ZrTiTe4Br4 (C2)

ZrTiTe4Br4 was built from ZrS2Br2 (C2/m; itself a constructed crystal) by replacing 50% of the Zr by Ti in an ordered pattern, then replacing S by Te.

r2SCAN+D3(BJ): meta-GGA DFT (our DFT code), gave the structure
HSE06+D3(BJ): hybrid DFT (our DFT code), relaxed for itself
rVV10: plane-wave DFT (our DFT code), relaxed for itself

Computing times, on virtual CPUs of a shared AMD EPYC server
Method | k-points | One run
r2SCAN+D3(BJ) (our DFT code) | 4×4×4 | 97 s on 1 CPU
r2SCAN+D3(BJ) (VASP) | 4×4×4 | not given
rVV10 (our DFT code) | 4×4×4 | 69 s on 1 CPU
r2SCAN+rVV10 (VASP) | 4×4×4 | not given
r2SCANh (VASP) | 3×3×2 | not given
HSE06+D3(BJ) (our DFT code) | 3×3×3 | 74 s on 2 CPUs
One run is the wall time to compute the 10-atom cell from scratch, at fixed geometry with those k-points, plus any analysis of its bands, orbitals and charges, which differs between methods. Semilocal runs correct the energies, forces and stresses of HSE06+D3(BJ) (our DFT code) for a coarse k-mesh, and a single run's time leaves them out.

Spin-orbit coupling is left out of the properties listed below, though the crystal holds Te. The formation energy's elemental references include the Br2 molecule. HSE06+D3(BJ) (our DFT code): In tests on layered crystals, this functional made a layer's own lattice about 1% too small, and put the layers about 3% too close. The HSE06+D3(BJ) k-mesh is coarse, which can put its gap about 0.05 eV off.

The crystal is monoclinic (C2). Its primitive cell in extended XYZ format, in Å:
10
Lattice="3.4547 -6.4046 -0.1495 3.4547 6.4046 -0.1495 -2.8555 0 6.8812" pbc="T T T"
Te -0.046 0.028 2.329
Te 4.1 0.028 4.253
Te 2.104 0.059 0.747
Te 1.95 0.059 5.835
Br 2.751 -3.64 5.042
Br 4.695 -2.815 1.309
Br 1.303 -3.64 1.54
Br -0.641 -2.815 5.273
Ti 3.455 -4.588 -0.15
Zr 3.455 4.517 -0.15

At 0 K, r2SCAN+D3(BJ) finds no imaginary vibration at the zone centre.

Band gap (eV): r2SCAN+D3(BJ) gives 0.38, HSE06+D3(BJ) gives 0.48, rVV10 gives 0.00
Formation energy (eV/atom): r2SCAN+D3(BJ) gives −1.078, HSE06+D3(BJ) gives −1.047, rVV10 gives −0.962
Volume per atom (Å³): r2SCAN+D3(BJ) gives 29.90, HSE06+D3(BJ) gives 27.75, rVV10 gives 30.35
Bulk modulus (GPa): rVV10 gives 23

In r2SCAN+D3(BJ) the gap is nearly direct; the valence edge is mainly Te p and Ti d; the conduction edge is mainly Te p. The hybrid r2SCANh in the program VASP disagrees on the band gap, giving 0.89 eV. BEEF-vdW in the program VASP disagrees on the volume per atom, giving 33.01 Å³.